Relaxed structures from a DFT study of interstitial H in amorphous Ga-Zn oxide (Ga:Zn = 1:2)

They can include metastable forms and reference structures, such as a clean host or a free molecule. Learned potentials proposed many of the starting structures, and made any amorphous part.

A periodic cell (Ga24HO84Zn48, charge +1), relaxed in r2SCAN:
157
Lattice="12.448 0 0 0 12.448 0 0 0 12.448" pbc="T T T"
Zn 6.128 10.5 0.013
O 6.471 0.016 0.101
Zn 12.275 10.458 0.082
Zn 8.878 2.715 0.151
O 11.377 12.142 0.217
Ga 8.336 12.236 0.21
Zn 6.455 4.403 0.303
Zn 9.336 8.977 0.296
Ga 11.702 4.313 0.367
Ga 8.992 5.784 0.408
O 10.808 5.904 0.371
Zn 4.763 7.311 0.492
O 10.759 2.788 0.583
O 3.022 12.327 0.681
Zn 11.943 7.399 0.758
Ga 2.464 1.583 0.929
O 7.05 2.67 0.946
O 2.929 7.686 0.856
O 4.005 2.554 1.099
O 5.733 9.021 1.146
Zn 11.797 1.333 1.191
Zn 5.594 1.322 1.277
O 6.04 6.052 1.267
O 0.696 4.603 1.391
Zn 7.181 7.696 1.516
Zn 2.201 10.693 1.453
O 8.982 12.039 1.876
O 1.112 1.84 2.136
O 8.715 8.648 2.09
O 0.309 10.702 2.134
O 8.66 5.296 2.187
Zn 10.782 11.45 2.258
O 0.077 7.823 2.548
Zn 2.501 7.35 2.711
Ga 4.958 9.54 2.77
O 3.449 10.553 2.847
Zn 7.402 2.536 2.882
O 6.375 0.86 3.05
Ga 1.031 3.856 2.992
Zn 6.836 5.408 2.977
Zn 4.239 3.244 3.054
O 11.435 0.668 3.233
O 9.247 2.554 3.21
Zn 7.611 11.794 3.188
O 2.761 4.455 3.278
O 4.354 7.872 3.36
Ga 12.395 9.463 3.438
Zn 9.761 4.395 3.516
O 6.344 10.433 3.535
O 6.052 3.773 3.684
O 10.621 10.028 3.705
Ga 0.71 1.015 3.804
Ga 9.21 8.639 3.798
Zn 11.941 6.503 3.934
O 11.761 4.575 3.956
Zn 3.437 12.035 4.035
O 3.83 1.647 4.198
O 7.082 6.923 4.176
Ga 10.02 1.328 4.259
O 1.635 6.806 4.394
O 1.046 2.67 4.581
O 10.182 7.241 4.559
O 1.585 12.185 4.665
Zn 5.6 0.975 4.827
Ga 5.417 7.399 4.819
O 8.984 12.348 4.825
Zn 2.883 5.412 4.915
O 8.362 9.417 5.236
O 0.593 9.454 5.183
O 8.595 4.399 5.341
Zn 8.478 6.335 5.416
Zn 6.476 10.3 5.44
Zn 9.859 10.728 5.446
Zn 6.76 3.675 5.543
O 4.644 5.916 5.544
Zn 2.75 2.41 5.636
Zn 12.082 3.566 5.625
O 4.686 11.771 5.563
O 10.742 2.115 5.766
Ga 1.159 7.833 5.873
O 5.408 8.786 5.969
O 6.855 1.707 6.11
Zn 0.919 11.205 6.183
O 12.221 6.813 6.515
Zn 10.637 7.891 6.52
Zn 8.24 0.426 6.599
O 2.866 4.226 6.563
Zn 9.498 3.397 6.788
Zn 3.905 9.323 6.973
Ga 3.665 12.242 7.009
O 8.817 7.254 7.077
O 2.491 7.956 7.094
O 10.321 9.771 7.081
O 7.361 11.131 7.064
O 2.693 1.32 7.225
Ga 4.492 5.067 7.161
O 5.851 3.908 7.276
Zn 8.244 9.148 7.331
O 2.509 10.796 7.326
O 11.941 12.11 7.292
O 12.436 3.083 7.47
Ga 11.417 1.462 7.689
O 9.455 1.472 7.843
Zn 5.998 2.086 7.889
Zn 1.7 3.807 8.026
O 10.139 4.737 7.967
O 4.999 0.383 8.248
Zn 11.837 5.729 8.171
Ga 11.248 10.724 8.363
Ga 6.109 11.326 8.42
O 4.961 9.943 8.494
O 4.093 6.098 8.613
Ga 9.193 6.207 8.582
Ga 2.52 7.056 8.666
O 1.233 5.729 8.977
Zn 3.03 1.234 9.18
O 10.736 7.047 9.199
Zn 1.82 10.4 9.225
O 7.912 9.029 9.316
O 0.029 9.7 9.254
O 7.624 5.91 9.416
Zn 8.603 1.155 9.515
O 11.729 1.43 9.636
O 7.019 2.288 9.579
O 2.148 2.914 9.673
O 10.072 11.341 9.675
O 7.245 11.956 9.753
O 2.69 8.406 9.978
Zn 7.257 4.158 10.068
Zn 4.651 9.045 10.123
Ga 8.454 10.553 10.101
O 2.23 12.085 10.077
Zn 11.646 8.233 10.332
Ga 0.497 2.549 10.385
Zn 4.634 5.81 10.46
Zn 7.304 7.496 10.483
Zn 6.136 0.991 10.781
Zn 10.853 0.268 10.916
O 4.222 1.319 10.919
Ga 1.314 5.452 10.89
O 5.382 7.518 11.034
O 5.525 4.216 11.058
O 12.433 4.18 11.067
O 4.663 10.616 11.262
H 1.324 0.682 11.443
Zn 3.837 3.277 11.384
O 3.002 5.093 11.373
Ga 3.524 12 11.376
O 9.036 1.018 11.462
O 0.659 7.115 11.496
O 8.353 4.419 11.796
Ga 2.083 8.291 11.79
O 1.148 1.539 11.901
O 8.242 10.461 11.957
O 11.149 8.926 12.143
O 1.652 10.018 12.137
O 8.271 7.378 12.208

A periodic cell (Ga24HO84Zn48, charge +1), relaxed in HSE06:
157
Lattice="12.448 0 0 0 12.448 0 0 0 12.448" pbc="T T T"
Zn 6.122 10.502 0.001
O 6.472 0.018 0.089
Zn 8.88 2.714 0.145
Zn 12.281 10.449 0.099
O 11.378 12.132 0.225
Ga 8.329 12.232 0.202
Zn 6.47 4.416 0.304
Zn 9.329 8.975 0.288
Ga 11.706 4.303 0.363
Ga 9 5.783 0.42
O 10.814 5.889 0.4
Zn 4.773 7.321 0.488
O 10.763 2.781 0.574
O 3.038 12.325 0.673
Zn 11.941 7.394 0.761
Ga 2.457 1.568 0.921
O 7.049 2.673 0.94
O 2.934 7.673 0.853
O 3.989 2.549 1.091
O 5.736 9.033 1.15
Zn 11.793 1.327 1.19
Zn 5.598 1.324 1.267
O 6.046 6.06 1.273
O 0.705 4.552 1.379
Zn 2.208 10.697 1.449
Zn 7.183 7.704 1.505
O 8.972 12.027 1.863
O 1.109 1.802 2.124
O 8.726 8.633 2.088
O 0.317 10.697 2.141
O 8.655 5.295 2.191
Zn 10.776 11.453 2.263
O 0.067 7.824 2.556
Zn 2.525 7.348 2.716
Ga 4.967 9.546 2.775
O 3.461 10.556 2.84
Zn 7.393 2.54 2.873
O 6.367 0.866 3.045
Ga 1.024 3.858 2.997
Zn 6.831 5.414 2.982
Zn 4.226 3.243 3.057
O 11.426 0.666 3.237
O 9.238 2.552 3.213
Zn 7.605 11.808 3.181
O 2.748 4.454 3.287
O 4.365 7.881 3.361
Ga 12.396 9.461 3.437
Zn 9.752 4.39 3.524
O 6.348 10.438 3.538
O 6.047 3.774 3.681
O 10.624 10.024 3.701
Ga 0.706 1.003 3.788
Ga 9.222 8.635 3.79
Zn 11.944 6.505 3.945
O 11.769 4.577 3.951
Zn 3.429 12.021 4.051
O 3.825 1.65 4.199
O 7.065 6.908 4.198
Ga 10.014 1.331 4.256
O 1.64 6.824 4.399
O 1.04 2.657 4.558
O 10.18 7.239 4.557
O 1.58 12.193 4.668
Zn 5.591 0.979 4.823
Ga 5.406 7.395 4.825
O 8.986 12.351 4.824
Zn 2.865 5.412 4.922
O 8.373 9.4 5.231
O 0.594 9.461 5.179
O 8.592 4.404 5.351
Zn 8.472 6.342 5.426
Zn 6.492 10.274 5.438
Zn 9.849 10.723 5.434
Zn 6.758 3.677 5.54
Zn 2.736 2.398 5.635
Zn 12.08 3.533 5.609
O 4.618 5.928 5.553
O 4.68 11.781 5.569
O 10.721 2.118 5.76
Ga 1.164 7.849 5.874
O 5.394 8.787 5.959
O 6.851 1.709 6.106
Zn 0.927 11.214 6.187
O 12.223 6.84 6.513
Zn 10.63 7.904 6.5
Zn 8.238 0.433 6.59
O 2.85 4.223 6.56
Zn 9.508 3.408 6.794
Zn 3.907 9.323 6.984
Ga 3.677 12.247 7.022
O 8.828 7.254 7.086
O 2.48 7.97 7.108
O 10.32 9.783 7.079
O 7.37 11.126 7.058
O 2.715 1.323 7.233
Ga 4.474 5.061 7.155
O 5.829 3.906 7.261
Zn 8.261 9.147 7.345
O 2.514 10.811 7.337
O 11.944 12.112 7.304
O 12.431 3.056 7.457
Ga 11.414 1.456 7.704
O 9.461 1.467 7.845
Zn 6.003 2.091 7.885
Zn 1.68 3.804 8.021
O 10.156 4.748 7.967
O 5.014 0.376 8.249
Zn 11.838 5.772 8.173
Ga 11.241 10.729 8.363
Ga 6.118 11.321 8.407
O 4.979 9.937 8.491
O 4.079 6.09 8.603
Ga 9.206 6.208 8.584
Ga 2.518 7.057 8.668
O 1.231 5.737 8.979
Zn 3.015 1.25 9.191
O 10.733 7.054 9.219
Zn 1.803 10.426 9.225
O 7.918 9.035 9.324
O 0.021 9.714 9.257
O 7.643 5.906 9.416
Zn 8.603 1.159 9.516
O 11.723 1.432 9.649
O 7.025 2.293 9.572
O 2.122 2.919 9.666
O 10.073 11.336 9.679
O 7.25 11.954 9.739
O 2.693 8.389 9.989
Zn 7.261 4.162 10.082
Zn 4.641 9.047 10.121
Ga 8.454 10.559 10.1
O 2.225 12.098 10.093
Zn 11.653 8.241 10.341
Ga 0.488 2.55 10.391
Zn 4.628 5.811 10.448
Zn 7.308 7.488 10.48
Zn 6.134 0.985 10.759
Zn 10.852 0.26 10.926
O 4.225 1.324 10.914
Ga 1.314 5.447 10.886
O 5.385 7.518 11.027
O 5.532 4.232 11.066
O 12.433 4.181 11.067
O 4.664 10.624 11.249
H 1.356 0.69 11.408
Zn 3.859 3.289 11.43
O 3 5.092 11.363
Ga 3.535 12.01 11.371
O 9.035 1.011 11.462
O 0.665 7.107 11.502
O 8.362 4.424 11.806
Ga 2.085 8.28 11.795
O 1.167 1.532 11.885
O 8.238 10.462 11.949
O 1.652 10 12.145
O 8.278 7.368 12.21
O 11.149 8.922 12.155

A periodic cell (Ga24HO84Zn48, charge +1), relaxed in r2SCAN:
157
Lattice="12.448 0 0 0 12.448 0 0 0 12.448" pbc="T T T"
Zn 6.152 10.471 0.022
O 6.453 0.009 0.079
Zn 8.887 2.717 0.178
Zn 12.099 10.413 0.214
Ga 8.324 12.248 0.208
Ga 11.702 4.317 0.348
Zn 6.391 4.354 0.29
O 10.777 5.9 0.303
Zn 9.295 8.947 0.276
O 11.336 12.149 0.267
Ga 8.964 5.764 0.385
Zn 4.766 7.332 0.504
O 10.748 2.811 0.646
O 3.006 12.362 0.647
Zn 11.929 7.343 0.765
O 2.923 7.817 0.847
Ga 2.442 1.652 0.863
O 7.048 2.644 0.944
Zn 11.994 1.404 0.993
O 4.028 2.534 1.134
O 5.767 8.992 1.167
Zn 5.575 1.302 1.279
O 6.003 6.019 1.259
O 0.631 4.713 1.438
Zn 2.183 10.859 1.526
Zn 7.186 7.643 1.583
O 8.937 12.055 1.882
O 8.742 8.609 2.08
O 0.351 10.663 2.099
O 1.172 1.898 2.218
O 8.651 5.291 2.172
Zn 10.758 11.577 2.281
O 0.107 7.824 2.528
Zn 2.456 7.385 2.707
Ga 4.967 9.545 2.763
O 3.504 10.615 2.829
Zn 7.387 2.505 2.879
Ga 1.03 3.838 2.975
Zn 6.824 5.354 2.957
O 6.348 0.838 3.057
Zn 4.22 3.219 3.059
O 9.219 2.551 3.245
Zn 7.598 11.794 3.209
O 11.453 0.665 3.307
O 2.753 4.45 3.275
O 4.307 7.897 3.361
Ga 12.39 9.46 3.429
Zn 9.762 4.386 3.497
O 6.379 10.386 3.531
O 6.044 3.746 3.696
O 10.638 10.073 3.664
Ga 0.718 1.052 3.836
Ga 9.251 8.67 3.777
Zn 11.956 6.483 3.916
O 11.744 4.564 3.968
Zn 3.485 12.087 4.032
O 7.055 6.911 4.117
Ga 10.029 1.343 4.283
O 3.858 1.666 4.279
O 1.619 6.801 4.403
O 10.214 7.268 4.544
O 1.053 2.692 4.643
O 1.609 12.172 4.61
Ga 5.4 7.381 4.788
O 8.992 12.35 4.836
Zn 5.641 1.003 4.857
Zn 2.855 5.385 4.919
O 8.398 9.418 5.223
O 0.582 9.453 5.17
O 8.592 4.438 5.33
Zn 8.473 6.374 5.368
Zn 6.506 10.282 5.433
Zn 9.882 10.739 5.443
Zn 6.78 3.682 5.542
O 4.613 5.918 5.537
O 4.747 11.765 5.546
Zn 12.077 3.581 5.645
Zn 2.739 2.413 5.688
O 10.725 2.14 5.796
Ga 1.147 7.835 5.877
O 5.458 8.749 5.967
O 6.907 1.717 6.13
Zn 0.918 11.236 6.133
O 12.222 6.815 6.537
Zn 10.64 7.893 6.516
Zn 8.278 0.42 6.621
O 2.859 4.221 6.603
Zn 9.499 3.42 6.765
Zn 3.949 9.295 6.932
Ga 3.708 12.237 6.974
O 8.812 7.26 7.055
O 2.478 7.983 7.107
O 10.339 9.781 7.078
O 7.388 11.111 7.063
O 2.647 1.249 7.238
Ga 4.497 5.06 7.153
O 2.551 10.771 7.2
O 5.856 3.905 7.268
Zn 8.263 9.154 7.333
O 11.973 12.118 7.299
O 12.434 3.098 7.494
Ga 11.436 1.473 7.736
O 9.485 1.44 7.877
Zn 6.01 2.088 7.89
O 10.115 4.734 7.977
Zn 1.691 3.785 8.075
O 5.021 0.381 8.218
Zn 11.818 5.708 8.172
Ga 11.277 10.725 8.361
Ga 6.129 11.329 8.404
O 4.944 9.968 8.489
O 4.11 6.103 8.602
Ga 9.173 6.214 8.565
Ga 2.526 7.026 8.644
O 1.228 5.72 8.961
Zn 1.891 10.274 8.993
Zn 2.908 1.104 9.183
O 10.721 7.05 9.186
O 0.066 9.679 9.225
O 7.908 9.032 9.319
O 7.605 5.92 9.405
Zn 8.622 1.177 9.539
O 7.029 2.295 9.577
O 11.779 1.414 9.668
O 2.182 2.856 9.707
O 10.115 11.297 9.707
O 7.256 11.955 9.748
O 2.699 8.401 9.951
Zn 7.243 4.168 10.064
Zn 4.68 9.064 10.116
Ga 8.467 10.556 10.1
O 2.311 11.84 10.066
Zn 11.637 8.238 10.307
Ga 0.548 2.486 10.519
Zn 4.639 5.824 10.46
Zn 7.294 7.498 10.483
Zn 6.154 1.017 10.78
Zn 10.881 0.255 10.926
O 4.224 1.306 10.86
Ga 1.272 5.454 10.87
O 5.481 4.193 11.025
O 12.402 4.191 11.031
O 5.367 7.528 11.035
Zn 3.752 3.283 11.203
O 2.973 5.139 11.339
H 1.683 10.67 11.307
O 4.616 10.55 11.36
Ga 3.6 12.044 11.375
O 9.053 1.018 11.466
O 0.652 7.134 11.485
Ga 2.108 8.249 11.732
O 8.309 4.398 11.791
O 8.241 10.463 11.957
O 1.062 1.75 12.098
O 11.121 8.879 12.136
O 1.534 10.038 12.055
O 8.228 7.36 12.212

A periodic cell (Ga24HO84Zn48, charge +1), relaxed in HSE06:
157
Lattice="12.448 0 0 0 12.448 0 0 0 12.448" pbc="T T T"
Zn 6.143 10.476 0.014
O 6.45 0.013 0.068
Zn 8.891 2.72 0.17
Zn 12.123 10.416 0.22
Ga 8.313 12.246 0.199
Ga 11.704 4.319 0.349
Zn 6.387 4.352 0.284
O 10.776 5.893 0.324
Zn 9.289 8.949 0.269
O 11.354 12.149 0.274
Ga 8.965 5.762 0.392
Zn 4.773 7.341 0.501
O 10.756 2.812 0.63
O 2.99 12.361 0.636
Zn 11.92 7.348 0.763
O 2.924 7.805 0.839
Ga 2.447 1.649 0.872
O 7.053 2.647 0.942
Zn 12.011 1.414 0.969
O 4.028 2.514 1.163
O 5.767 9.001 1.17
Zn 5.588 1.304 1.282
O 6.007 6.022 1.256
O 0.632 4.689 1.438
Zn 2.197 10.854 1.531
Zn 7.186 7.649 1.564
O 8.931 12.04 1.864
O 8.75 8.591 2.074
O 0.366 10.654 2.102
O 1.165 1.881 2.216
O 8.649 5.289 2.173
Zn 10.756 11.591 2.279
O 0.106 7.825 2.531
Zn 2.465 7.385 2.708
Ga 4.979 9.549 2.771
O 3.531 10.63 2.82
Zn 7.388 2.511 2.874
Ga 1.024 3.827 2.978
Zn 6.821 5.359 2.955
O 6.354 0.843 3.062
Zn 4.215 3.21 3.076
O 9.221 2.547 3.247
Zn 7.601 11.804 3.205
O 11.447 0.649 3.337
O 2.74 4.437 3.288
O 4.309 7.907 3.361
Ga 12.389 9.458 3.425
Zn 9.758 4.381 3.504
O 6.392 10.387 3.533
O 10.64 10.067 3.649
O 6.048 3.748 3.696
Ga 0.715 1.039 3.828
Ga 9.264 8.664 3.762
Zn 11.964 6.479 3.919
O 11.752 4.561 3.967
O 7.036 6.898 4.133
Zn 3.488 12.08 4.053
Ga 10.025 1.346 4.289
O 3.863 1.665 4.301
O 1.617 6.813 4.411
O 10.216 7.265 4.534
O 1.049 2.673 4.632
O 1.612 12.175 4.61
Ga 5.385 7.374 4.789
O 8.993 12.352 4.837
Zn 5.645 1 4.862
Zn 2.834 5.38 4.923
O 8.414 9.396 5.212
O 0.579 9.459 5.164
O 8.589 4.447 5.337
Zn 8.463 6.385 5.374
Zn 6.525 10.251 5.431
Zn 9.874 10.732 5.423
Zn 6.78 3.684 5.541
O 4.586 5.926 5.54
Zn 12.078 3.546 5.636
O 4.751 11.765 5.556
Zn 2.726 2.398 5.697
O 10.7 2.147 5.799
Ga 1.149 7.851 5.878
O 5.447 8.743 5.955
O 6.914 1.72 6.133
Zn 0.932 11.244 6.136
O 12.221 6.848 6.543
Zn 10.63 7.909 6.486
Zn 8.284 0.425 6.619
O 2.845 4.215 6.605
Zn 9.51 3.44 6.768
Zn 3.954 9.291 6.941
Ga 3.726 12.232 6.988
Ga 4.479 5.055 7.144
O 8.823 7.263 7.061
O 2.469 7.992 7.115
O 10.338 9.794 7.072
O 7.402 11.101 7.057
O 2.663 1.235 7.249
O 2.559 10.777 7.209
O 5.833 3.903 7.254
Zn 8.284 9.156 7.348
O 11.981 12.12 7.314
O 12.434 3.068 7.488
Ga 11.435 1.466 7.759
O 9.497 1.423 7.89
Zn 6.015 2.091 7.886
O 10.13 4.748 7.979
Zn 1.671 3.794 8.076
O 5.041 0.37 8.217
Zn 11.813 5.761 8.179
Ga 11.271 10.729 8.358
Ga 6.143 11.321 8.39
O 4.965 9.96 8.484
O 4.096 6.096 8.59
Ga 9.181 6.217 8.568
Ga 2.524 7.027 8.642
O 1.222 5.73 8.96
Zn 1.876 10.278 8.991
Zn 2.866 1.095 9.19
O 10.707 7.055 9.216
O 0.056 9.682 9.216
O 7.915 9.039 9.328
O 7.615 5.917 9.4
Zn 8.615 1.181 9.543
O 7.027 2.297 9.575
O 11.783 1.416 9.686
O 2.167 2.859 9.703
O 10.12 11.286 9.714
O 7.261 11.951 9.737
O 2.699 8.39 9.955
Zn 7.241 4.172 10.074
Zn 4.668 9.074 10.116
Ga 8.469 10.562 10.101
O 2.298 11.831 10.079
Zn 11.635 8.253 10.316
Zn 4.635 5.834 10.447
Ga 0.54 2.498 10.528
Zn 7.297 7.492 10.479
Zn 6.138 1.005 10.756
Zn 10.877 0.246 10.933
O 4.21 1.304 10.851
Ga 1.264 5.463 10.866
O 5.472 4.201 11.019
O 12.403 4.201 11.034
O 5.369 7.533 11.029
Zn 3.739 3.294 11.153
O 2.965 5.15 11.316
O 4.614 10.566 11.349
H 1.698 10.662 11.31
Ga 3.591 12.049 11.373
O 9.053 1.01 11.468
O 0.652 7.138 11.488
Ga 2.109 8.241 11.731
O 8.308 4.403 11.796
O 8.234 10.466 11.95
O 1.084 1.779 12.098
O 11.123 8.89 12.149
O 1.547 10.029 12.051
O 8.235 7.353 12.209

A periodic cell (Ga24HO84Zn48, charge +1), relaxed in r2SCAN:
157
Lattice="12.448 0 0 0 12.448 0 0 0 12.448" pbc="T T T"
Zn 5.984 10.553 0.001
O 6.45 0.015 0.083
Zn 12.323 10.455 0.11
Zn 8.909 2.71 0.19
Ga 8.306 12.23 0.206
Zn 6.438 4.362 0.296
O 10.797 5.913 0.306
Zn 9.334 8.988 0.278
O 11.408 12.131 0.279
Ga 11.704 4.325 0.373
Ga 8.982 5.781 0.369
Zn 4.73 7.295 0.491
O 10.787 2.783 0.595
Zn 11.928 7.393 0.743
O 3.041 12.349 0.728
O 2.903 7.704 0.845
O 7.075 2.649 0.946
Zn 12.037 1.392 1.013
Ga 2.504 1.631 0.954
O 4.066 2.571 1.143
O 5.691 9.039 1.11
O 6.037 6.048 1.229
Zn 5.595 1.314 1.278
Zn 7.156 7.715 1.433
O 0.622 4.695 1.478
Zn 2.218 10.735 1.5
O 8.967 12.06 1.869
O 8.693 8.624 2.056
O 0.345 10.687 2.139
O 8.669 5.294 2.155
Zn 10.805 11.528 2.224
O 1.196 1.888 2.264
O 0.068 7.82 2.525
Zn 2.474 7.34 2.698
Ga 4.957 9.524 2.769
Zn 7.389 2.531 2.887
Zn 6.848 5.416 2.938
O 3.467 10.554 2.889
Ga 1.04 3.816 3.002
O 6.371 0.851 3.061
Zn 4.253 3.25 3.068
O 9.233 2.562 3.208
Zn 7.603 11.784 3.173
O 11.459 0.646 3.292
O 2.758 4.441 3.295
O 4.346 7.845 3.329
Ga 12.364 9.454 3.418
Zn 9.755 4.398 3.499
O 6.364 10.4 3.512
O 10.597 10.038 3.647
O 6.066 3.791 3.684
Ga 9.194 8.636 3.759
Ga 0.711 1.032 3.864
Zn 11.931 6.478 3.865
O 11.722 4.568 3.992
Zn 3.472 12.072 4.03
Ga 10.012 1.318 4.219
O 3.864 1.668 4.245
O 7.068 6.903 4.168
O 1.607 6.797 4.383
O 10.181 7.247 4.527
O 1.029 2.691 4.666
O 1.625 12.2 4.689
Ga 5.4 7.371 4.797
O 8.979 12.352 4.83
Zn 5.634 0.992 4.853
Zn 2.849 5.403 4.926
O 0.55 9.433 5.17
O 8.36 9.402 5.214
O 8.585 4.41 5.342
Zn 8.468 6.345 5.4
Zn 6.475 10.294 5.422
Zn 9.851 10.718 5.397
Zn 6.747 3.697 5.543
O 4.61 5.911 5.551
O 4.726 11.775 5.562
Zn 2.756 2.429 5.655
Zn 12.061 3.605 5.656
O 10.702 2.118 5.754
Ga 1.133 7.816 5.864
O 5.406 8.774 5.93
O 6.898 1.723 6.134
Zn 0.94 11.159 6.142
O 12.204 6.818 6.546
Zn 10.621 7.89 6.466
Zn 8.257 0.419 6.609
O 2.819 4.24 6.599
Zn 9.492 3.441 6.781
Zn 3.917 9.293 6.947
O 10.308 9.772 7.044
Ga 3.665 12.232 6.984
O 8.818 7.25 7.068
O 2.475 7.95 7.078
O 7.371 11.123 7.053
O 2.699 1.309 7.223
Ga 4.46 5.064 7.171
O 5.815 3.896 7.265
Zn 8.24 9.144 7.313
O 2.531 10.764 7.273
O 11.964 12.085 7.281
Ga 11.395 1.417 7.483
O 12.399 3.011 7.495
O 9.515 1.434 7.904
Zn 5.993 2.083 7.886
O 10.139 4.744 7.985
Zn 1.644 3.781 8.053
O 5 0.37 8.239
Zn 11.816 5.777 8.209
Ga 11.23 10.693 8.338
Ga 6.106 11.308 8.398
O 4.979 9.909 8.469
O 4.085 6.11 8.618
Ga 9.171 6.213 8.586
Ga 2.509 7.056 8.653
O 1.218 5.736 8.976
Zn 1.839 10.331 9.147
Zn 3.079 1.228 9.157
O 10.697 7.049 9.245
O 0.019 9.685 9.223
O 7.913 9.019 9.297
O 7.596 5.894 9.404
Zn 8.561 1.135 9.533
O 6.981 2.26 9.593
H 0.416 0.498 9.702
O 2.218 2.928 9.682
O 10.075 11.322 9.668
O 7.232 11.939 9.744
O 12.123 1.157 9.774
O 2.667 8.431 9.949
O 2.127 12.081 9.934
Zn 7.237 4.141 10.075
Zn 4.629 9.084 10.131
Ga 8.441 10.538 10.1
Zn 11.626 8.253 10.338
Zn 4.619 5.822 10.47
Zn 7.274 7.494 10.459
Ga 0.699 2.548 10.623
Zn 6.03 0.93 10.75
O 4.134 1.292 10.921
Ga 1.293 5.492 10.889
Zn 10.814 0.16 10.988
O 12.425 4.195 11.049
O 5.356 7.542 11.028
O 5.496 4.214 11.05
O 4.552 10.697 11.207
Zn 3.8 3.275 11.321
O 2.978 5.117 11.379
Ga 3.272 11.989 11.377
O 9.065 1 11.459
O 0.656 7.161 11.485
O 8.344 4.394 11.785
Ga 2.083 8.339 11.777
O 8.239 10.464 11.947
O 11.158 8.956 12.148
O 1.712 10.089 12.119
O 1.152 1.758 12.164
O 8.27 7.381 12.167

A periodic cell (Ga24HO84Zn48, charge +1), relaxed in HSE06:
157
Lattice="12.448 0 0 0 12.448 0 0 0 12.448" pbc="T T T"
O 6.452 0.016 0.073
Zn 12.322 10.442 0.128
Zn 8.913 2.711 0.178
Ga 8.3 12.226 0.199
Zn 6.44 4.365 0.292
O 10.795 5.9 0.321
Zn 9.322 8.985 0.273
O 11.422 12.13 0.283
Ga 11.708 4.32 0.366
Ga 8.983 5.778 0.378
Zn 4.742 7.304 0.488
O 10.793 2.781 0.583
Zn 11.921 7.388 0.743
O 3.026 12.351 0.712
O 2.909 7.687 0.839
O 7.081 2.651 0.944
Zn 12.054 1.398 0.988
Ga 2.508 1.629 0.962
O 5.698 9.045 1.114
O 4.066 2.559 1.152
O 6.042 6.049 1.234
Zn 5.608 1.317 1.277
Zn 7.159 7.718 1.431
O 0.621 4.67 1.474
Zn 2.222 10.735 1.492
O 8.963 12.045 1.854
O 8.705 8.607 2.057
O 0.35 10.682 2.145
O 8.666 5.291 2.158
Zn 10.807 11.541 2.228
O 1.191 1.872 2.262
O 0.056 7.821 2.529
Zn 2.493 7.338 2.7
Ga 4.967 9.53 2.771
Zn 7.39 2.534 2.88
Zn 6.846 5.417 2.943
O 3.487 10.567 2.868
Ga 1.034 3.806 3
O 6.375 0.855 3.061
Zn 4.248 3.247 3.074
O 9.233 2.558 3.219
Zn 7.604 11.793 3.168
O 11.454 0.632 3.322
O 2.745 4.43 3.304
O 4.351 7.858 3.332
Ga 12.362 9.452 3.416
Zn 9.753 4.393 3.506
O 6.371 10.402 3.514
O 10.6 10.034 3.645
O 6.066 3.788 3.683
Ga 9.209 8.636 3.752
Ga 0.709 1.021 3.857
Zn 11.936 6.478 3.874
O 11.729 4.568 3.989
Zn 3.471 12.06 4.042
Ga 10.01 1.319 4.227
O 3.863 1.667 4.249
O 7.05 6.89 4.185
O 1.61 6.811 4.387
O 10.18 7.246 4.524
O 1.023 2.676 4.653
O 1.626 12.204 4.69
Zn 5.629 0.992 4.849
Ga 5.388 7.368 4.801
O 8.981 12.355 4.834
Zn 2.832 5.4 4.928
O 0.55 9.438 5.165
O 8.371 9.385 5.209
O 8.581 4.419 5.352
Zn 8.462 6.357 5.406
Zn 6.488 10.268 5.419
Zn 9.844 10.712 5.387
Zn 6.746 3.699 5.543
Zn 12.065 3.584 5.645
O 4.586 5.921 5.555
O 4.724 11.778 5.566
Zn 2.745 2.417 5.653
O 10.687 2.126 5.758
Ga 1.137 7.83 5.864
O 5.395 8.771 5.924
O 6.893 1.725 6.133
Zn 0.949 11.164 6.143
O 12.206 6.842 6.544
Zn 10.616 7.902 6.451
Zn 8.249 0.421 6.603
O 2.807 4.235 6.596
Zn 9.492 3.457 6.787
Zn 3.919 9.291 6.958
O 10.307 9.783 7.045
O 7.374 11.117 7.049
Ga 3.675 12.232 6.99
O 8.828 7.25 7.075
O 2.465 7.961 7.088
O 2.714 1.305 7.224
Ga 4.444 5.061 7.162
O 5.793 3.896 7.252
Zn 8.256 9.144 7.325
O 2.535 10.774 7.282
O 11.959 12.091 7.282
Ga 11.383 1.415 7.47
O 12.397 2.992 7.489
O 9.518 1.425 7.905
Zn 5.996 2.089 7.883
O 10.151 4.753 7.987
Zn 1.634 3.779 8.053
O 5.008 0.364 8.238
Zn 11.815 5.812 8.209
Ga 11.223 10.704 8.336
Ga 6.111 11.305 8.387
O 4.99 9.907 8.47
O 4.072 6.104 8.607
Ga 9.182 6.215 8.588
Ga 2.506 7.056 8.652
O 1.216 5.741 8.975
Zn 3.062 1.227 9.158
O 0.009 9.699 9.221
Zn 1.827 10.342 9.151
O 10.694 7.056 9.258
O 7.917 9.026 9.304
O 7.612 5.894 9.402
Zn 8.561 1.137 9.534
O 6.987 2.264 9.586
H 0.429 0.497 9.735
O 2.211 2.929 9.679
O 10.075 11.32 9.672
O 7.233 11.937 9.732
O 12.136 1.15 9.805
O 2.124 12.085 9.947
O 2.665 8.418 9.956
Zn 7.238 4.146 10.084
Zn 4.617 9.087 10.129
Ga 8.441 10.545 10.097
Zn 11.629 8.264 10.343
Zn 4.614 5.826 10.456
Zn 7.278 7.489 10.457
Ga 0.699 2.554 10.625
Zn 6.031 0.928 10.733
O 4.137 1.296 10.913
Ga 1.29 5.493 10.882
Zn 10.815 0.156 10.995
O 5.495 4.222 11.049
O 12.428 4.197 11.047
O 5.357 7.543 11.021
O 4.545 10.699 11.207
Zn 3.798 3.283 11.308
O 2.972 5.121 11.361
Ga 3.285 12.005 11.372
O 9.066 0.992 11.459
O 0.658 7.155 11.487
O 8.345 4.398 11.79
Ga 2.083 8.325 11.782
O 8.236 10.466 11.938
O 1.704 10.064 12.127
O 1.172 1.792 12.169
O 8.27 7.371 12.17
O 11.153 8.952 12.157
Zn 5.98 10.554 12.44
